Relaxed structures from a DFT study of the aqueous cleavage of the In-N bond of In(OH)2(H2O)-NHIn(OH)2(H2O) (a cluster model of InN) by HF2⁻; 3 further explicit waters

They can include metastable forms and fragments. Learned potentials proposed many of the starting structures.

The reactants' complex (2 F, 16 H, 2 In, 1 N and 9 O atoms, charge -1, singlet), relaxed in B3LYP-D4 in a continuum of water:
30
pbc="F F F"
O -0.118 0.992 -2.206
In -1.687 1.381 -0.847
O -0.541 2.779 0.319
O -3.36 2.51 -1.316
N -1.532 -0.021 0.848
In 0.464 -0.793 1.031
O 1.212 1.293 1.531
O 1.593 -1.586 2.554
O -0.071 -2.783 0.134
F 3.331 1.092 0.047
F -1.58 -2.486 -1.769
O 1.526 -0.458 -0.852
O 4.144 -0.762 1.8
O -2.803 -0.316 -1.99
H -0.453 0.518 -2.982
H -0.157 3.47 -0.24
H 0.904 0.098 -1.453
H -3.28 3.374 -0.884
H -2.197 -0.792 0.753
H 0.579 1.946 1.063
H 1.517 -2.553 2.545
H -0.506 -3.372 0.771
H -0.727 -2.675 -0.669
H 2.079 1.36 1.037
H 3.271 -1.102 2.108
H 2.303 0.147 -0.622
H -1.782 0.471 1.712
H 3.905 -0.067 1.14
H -3.708 -0.455 -1.67
H -2.324 -1.213 -1.893

The products' complex (2 F, 16 H, 2 In, 1 N and 9 O atoms, charge -1, singlet), relaxed in B3LYP-D4 in a continuum of water:
30
pbc="F F F"
O 1.934 0.021 -1.43
In 2.023 0.626 0.55
O 1.207 2.536 0.504
O 3.868 0.527 1.469
N 0.761 -0.746 1.7
In -2.081 -0.923 -0.848
O 1.802 -2.798 -1.436
O -0.56 -2.275 -0.35
O -2.601 0.773 0.245
F -3.058 -1.241 -2.638
F -3.504 -2.074 0.19
O -0.58 0.283 -2.05
O -0.912 2.777 -1.03
O -1.516 0.81 2.665
H 2.056 -0.953 -1.475
H -0.102 2.753 -0.432
H 0.401 0.134 -1.82
H 4.485 1.129 1.026
H 0.31 -1.41 1.038
H 0.881 -2.651 -1.07
H -0.968 -3.069 0.026
H 0.002 -0.235 2.186
H -2.191 1.558 -0.162
H 1.668 -3.155 -2.326
H 1.291 -1.28 2.393
H -0.725 1.24 -1.835
H 1.073 2.872 1.404
H -0.863 3.607 -1.527
H -2.137 0.377 3.269
H -1.964 0.783 1.765

An intermediate (2 F, 16 H, 2 In, 1 N and 9 O atoms, charge -1, singlet), relaxed in B3LYP-D4 in a continuum of water:
30
pbc="F F F"
O -0.213 -0.549 2.651
In -1.769 0.325 1.551
O -3.511 0.703 2.572
O -2.203 -0.923 -0.08
N -0.571 1.865 0.636
In 1.038 1.129 -0.699
O 0.779 -1.652 -3.122
O 2.349 0.149 -2.048
O 1.238 -0.863 0.445
F 1.037 2.898 -1.844
F 2.527 1.83 0.651
O -0.755 0.302 -1.946
O 1.756 1.336 3.181
O -0.3 -2.766 -0.768
H -0.484 -1.309 3.187
H -3.309 1.215 3.371
H -1.397 -0.166 -1.336
H -3.152 -1.088 -0.181
H -0.147 2.439 1.371
H 0.933 -1.793 -4.067
H 2.653 0.788 -2.709
H 0.766 -1.602 -0.019
H 0.798 -0.825 1.342
H 1.483 -1 -2.8
H -1.164 2.499 0.094
H -0.389 -0.404 -2.528
H 2.058 1.523 2.262
H 1.057 0.651 3.073
H -1.077 -2.188 -0.559
H -0.033 -2.523 -1.679

An intermediate (2 F, 16 H, 2 In, 1 N and 9 O atoms, charge -1, singlet), relaxed in B3LYP-D4 in a continuum of water:
30
pbc="F F F"
O 1.962 1.005 -1.074
In 0.081 1.393 -1.926
O -0.735 -0.435 -2.552
O 0.103 2.789 -3.431
N -1.182 1.56 -0.185
In -0.846 -0.029 1.335
O -3.313 -0.806 -1.583
O -1.339 0.983 3.107
O 0.001 -1.753 2.609
F 2.484 -1.386 2.297
F -2.728 -0.954 1.064
O 1.289 0.762 1.491
O 2.522 -1.61 -0.353
O -0.185 -1.56 -0.217
H 2.639 1.631 -1.372
H -0.358 -0.785 -3.373
H 1.858 0.023 1.851
H 0.899 3.336 -3.344
H -1.052 2.467 0.271
H -3.122 -0.877 -0.62
H -2.297 0.939 3.242
H 1.015 -1.701 2.552
H -0.221 -1.612 3.543
H -2.428 -0.683 -1.999
H 2.631 -1.553 0.63
H 1.635 0.934 0.568
H -2.162 1.535 -0.483
H 2.468 -0.673 -0.66
H -0.423 -1.272 -1.146
H 0.804 -1.669 -0.242
